Relaxed surfaces of Mn3Fe2Ge3 (P63/mcm)

Miller indices refer to the conventional cell with roughly a = 7.1 Å, c = 4.9 Å. A slab's termination, or an adsorbate's site, needn't be the most stable one. Unless it was free, the lattice is the bulk crystal's, which may come from another functional.

A (0001) slab with O added as an adsorbate (8 Fe, 12 Ge, 12 Mn and 1 O atoms, net moment 54.3 μB), relaxed in RPBE with the first 17 atoms held:
33
Lattice="7.192 0 0 -3.596 6.2284 0 0 0 24.114" pbc="T T F"
Fe 0 4.152 6.105
Ge 2.803 0.076 6.839
Ge 5.725 2.389 6.839
Ge 2.261 3.763 6.839
Mn 0.891 1.627 7.274
Mn -2.632 4.643 7.274
Mn 1.741 6.186 7.274
Fe 3.596 2.076 8.184
Fe 0 4.152 8.427
Mn 1.739 0.007 9.526
Mn 6.316 1.503 9.526
Mn 2.732 4.719 9.526
Ge 1.427 2.481 9.602
Ge -2.161 3.753 9.602
Ge 0.734 6.224 9.602
Fe 3.596 2.076 10.686
Fe 0 4.152 10.928
Mn 5.441 0.002 12.033
Mn 0.877 1.515 12.033
Mn 4.47 4.711 12.033
Ge -1.42 2.461 12.068
Ge 2.174 3.768 12.068
Ge -0.754 6.228 12.068
Fe 3.596 2.076 13.154
Fe 0 4.152 13.376
Mn 1.661 0.046 14.434
Mn 6.322 1.416 14.434
Mn 2.805 4.767 14.434
Ge 1.423 2.599 14.628
Ge -2.056 3.697 14.627
Ge 0.634 6.161 14.627
O 0 0 15.398
Fe 3.596 2.075 15.479

A (0001) slab (8 Fe, 12 Ge and 12 Mn atoms, net moment 54.8 μB), relaxed in RPBE with the first 17 atoms held:
32
Lattice="7.192 0 0 -3.596 6.2284 0 0 0 24.114" pbc="T T F"
Fe 0 4.152 6.105
Ge 2.803 0.076 6.839
Ge 5.725 2.389 6.839
Ge 2.261 3.763 6.839
Mn 0.891 1.627 7.274
Mn -2.632 4.643 7.274
Mn 1.741 6.186 7.274
Fe 3.596 2.076 8.184
Fe 0 4.152 8.427
Mn 1.739 0.007 9.526
Mn 6.316 1.503 9.526
Mn 2.732 4.719 9.526
Ge 1.427 2.481 9.602
Ge -2.161 3.753 9.602
Ge 0.734 6.224 9.602
Fe 3.596 2.076 10.686
Fe 0 4.152 10.928
Ge 2.862 0.005 12.014
Ge 5.756 2.476 12.014
Ge 2.17 3.747 12.014
Mn 0.863 1.51 12.086
Mn -2.72 4.727 12.086
Mn 1.857 6.221 12.086
Fe 3.596 2.076 13.191
Fe 0 4.152 13.427
Mn 1.867 0.041 14.347
Mn 6.223 1.596 14.347
Mn 2.698 4.591 14.347
Ge 1.334 2.461 14.774
Ge -2.131 3.843 14.774
Ge 0.798 6.153 14.774
Fe 3.596 2.075 15.51
